Relaxed structures: FeSi

In FeSi, every Fe atom was replaced by Cr or Mn. Each began in the structure of FeSi, and the atoms and the lattice relaxed within its symmetry.

FeSi (Pm-3m), relaxed in LDA (Quantum ESPRESSO):
{"group": "Pm-3m", "cell": {"a": 2.709}, "sites": [["Fe", "1a", 0, 0, 0], ["Si", "1b", 0.5, 0.5, 0.5]]}

FeSi (Pm-3m), relaxed in OFR2 (VASP):
{"group": "Pm-3m", "cell": {"a": 2.729}, "sites": [["Fe", "1a", 0, 0, 0], ["Si", "1b", 0.5, 0.5, 0.5]]}

FeSi (Pm-3m), relaxed in revTPSS (VASP):
{"group": "Pm-3m", "cell": {"a": 2.729}, "sites": [["Fe", "1a", 0, 0, 0], ["Si", "1b", 0.5, 0.5, 0.5]]}

CrSi (Pm-3m), spin-polarized, relaxed in r2SCAN (VASP):
{"group": "Pm-3m", "cell": {"a": 2.886}, "sites": [["Cr", "1a", 0, 0, 0], ["Si", "1b", 0.5, 0.5, 0.5]]}

CrSi (Pm-3m), spin-polarized, relaxed in PBEsol (VASP):
{"group": "Pm-3m", "cell": {"a": 2.848}, "sites": [["Cr", "1a", 0, 0, 0], ["Si", "1b", 0.5, 0.5, 0.5]]}

CrSi (Pm-3m), spin-polarized, relaxed in LDA (Quantum ESPRESSO):
{"group": "Pm-3m", "cell": {"a": 2.821}, "sites": [["Cr", "1a", 0, 0, 0], ["Si", "1b", 0.5, 0.5, 0.5]]}

CrSi (Pm-3m), spin-polarized, relaxed in OFR2 (VASP):
{"group": "Pm-3m", "cell": {"a": 2.873}, "sites": [["Cr", "1a", 0, 0, 0], ["Si", "1b", 0.5, 0.5, 0.5]]}

CrSi (Pm-3m), spin-polarized, relaxed in revTPSS (VASP):
{"group": "Pm-3m", "cell": {"a": 2.869}, "sites": [["Cr", "1a", 0, 0, 0], ["Si", "1b", 0.5, 0.5, 0.5]]}

MnSi (Pm-3m), relaxed in r2SCAN (VASP):
{"group": "Pm-3m", "cell": {"a": 2.766}, "sites": [["Mn", "1a", 0, 0, 0], ["Si", "1b", 0.5, 0.5, 0.5]]}

MnSi (Pm-3m), relaxed in PBEsol (VASP):
{"group": "Pm-3m", "cell": {"a": 2.768}, "sites": [["Mn", "1a", 0, 0, 0], ["Si", "1b", 0.5, 0.5, 0.5]]}

MnSi (Pm-3m), relaxed in LDA (Quantum ESPRESSO):
{"group": "Pm-3m", "cell": {"a": 2.746}, "sites": [["Mn", "1a", 0, 0, 0], ["Si", "1b", 0.5, 0.5, 0.5]]}

MnSi (Pm-3m), relaxed in OFR2 (VASP):
{"group": "Pm-3m", "cell": {"a": 2.765}, "sites": [["Mn", "1a", 0, 0, 0], ["Si", "1b", 0.5, 0.5, 0.5]]}

MnSi (Pm-3m), relaxed in revTPSS (VASP):
{"group": "Pm-3m", "cell": {"a": 2.762}, "sites": [["Mn", "1a", 0, 0, 0], ["Si", "1b", 0.5, 0.5, 0.5]]}
